Relaxed structures: In0.0625Ga0.9375As/AlP on GaAs0.1875P0.8125(001)

Each layer is strained to the substrate's lattice, and an alloy is one quasirandom cell.

Bulk In0.0625Ga0.9375As, strained in its (001) plane (In0.0625Ga0.9375As), relaxed in r2SCAN+rVV10:
{"group": "Pmm2", "cell": {"a": 7.744, "b": 7.744, "c": 11.716}, "sites": [["As", "2e", 0.2388, 0, 0.1952], ["As", "2e", 0.2497, 0, 0.6872], ["As", "2f", 0.2481, 0.5, 0.6855], ["As", "2f", 0.2504, 0.5, 0.1871], ["As", "2g", 0, 0.2496, 0.9379], ["As", "2g", 0, 0.2518, 0.4395], ["As", "2h", 0.5, 0.2503, 0.4378], ["As", "2h", 0.5, 0.2612, 0.9297], ["Ga", "1a", 0, 0, 0.0634], ["Ga", "1a", 0, 0, 0.5624], ["Ga", "1b", 0, 0.5, 0.0625], ["Ga", "1b", 0, 0.5, 0.5625], ["Ga", "1c", 0.5, 0, 0.5625], ["Ga", "1d", 0.5, 0.5, 0.0616], ["Ga", "1d", 0.5, 0.5, 0.5626], ["Ga", "4i", 0.2472, 0.2518, 0.8104], ["Ga", "4i", 0.2482, 0.2528, 0.3147], ["In", "1c", 0.5, 0, 0.0624]]}

A superlattice of the two layers (24 Al, 24 As, 22 Ga, 2 In and 24 P atoms), relaxed in r2SCAN:
96
Lattice="7.7442 0 0 0 7.7442 0 0 0 33.9245" pbc="T T T"
In 0 0 0.739
Ga 0 3.872 0.738
Ga 3.872 0 0.754
Ga 3.872 3.872 0.752
As 1.932 3.872 2.21
As 5.812 3.872 2.21
As 2.022 0 2.298
As 5.722 0 2.298
Ga 1.95 1.956 3.698
Ga 5.794 1.956 3.698
Ga 1.95 5.788 3.698
Ga 5.794 5.788 3.698
As 0 1.938 5.139
As 0 5.807 5.139
As 3.872 1.949 5.159
As 3.872 5.795 5.159
Ga 0 0 6.6
Ga 3.872 0 6.599
Ga 0 3.872 6.6
Ga 3.872 3.872 6.599
As 1.95 3.872 8.04
As 5.794 3.872 8.04
As 1.938 0 8.06
As 5.806 0 8.06
Ga 1.957 1.95 9.502
Ga 5.787 1.95 9.502
Ga 1.957 5.794 9.502
Ga 5.787 5.794 9.502
As 0 2.021 10.902
As 0 5.723 10.902
As 3.872 1.933 10.993
As 3.872 5.812 10.993
Ga 0 3.872 12.444
In 0 0 12.46
Ga 3.872 0 12.464
Ga 3.872 3.872 12.45
As 1.936 3.872 13.91
As 5.808 3.872 13.91
As 2.027 0 14.011
As 5.718 0 14.011
Ga 1.955 1.96 15.406
Ga 5.789 1.96 15.406
Ga 1.955 5.784 15.406
Ga 5.789 5.784 15.406
As 0 1.941 16.839
As 0 5.803 16.839
As 3.872 1.96 16.88
As 3.872 5.784 16.88
Al 0 0 18.293
Al 3.872 0 18.304
Al 0 3.872 18.304
Al 3.872 3.872 18.348
P 1.933 0 19.663
P 5.811 0 19.663
P 1.925 3.872 19.682
P 5.819 3.872 19.682
Al 1.933 1.932 21.034
Al 5.811 1.932 21.034
Al 1.933 5.812 21.034
Al 5.811 5.812 21.034
P 0 1.934 22.395
P 3.872 1.935 22.391
P 0 5.81 22.395
P 3.872 5.809 22.391
Al 0 0 23.753
Al 3.872 0 23.753
Al 0 3.872 23.753
Al 3.872 3.872 23.753
P 1.934 0 25.11
P 5.81 0 25.11
P 1.935 3.872 25.115
P 5.809 3.872 25.115
Al 1.932 1.933 26.472
Al 5.812 1.933 26.472
Al 1.932 5.812 26.472
Al 5.812 5.812 26.472
P 0 1.933 27.841
P 3.872 1.925 27.822
P 0 5.811 27.841
P 3.872 5.819 27.822
Al 0 0 29.21
Al 3.872 0 29.201
Al 0 3.872 29.199
Al 3.872 3.872 29.157
P 1.96 3.872 30.53
P 5.784 3.872 30.53
P 1.94 0 30.572
P 5.804 0 30.572
Al 1.957 1.955 31.911
Al 5.787 1.955 31.911
Al 1.957 5.789 31.911
Al 5.787 5.789 31.911
P 0 2.033 33.209
P 0 5.711 33.209
P 3.872 1.937 33.309
P 3.872 5.808 33.309
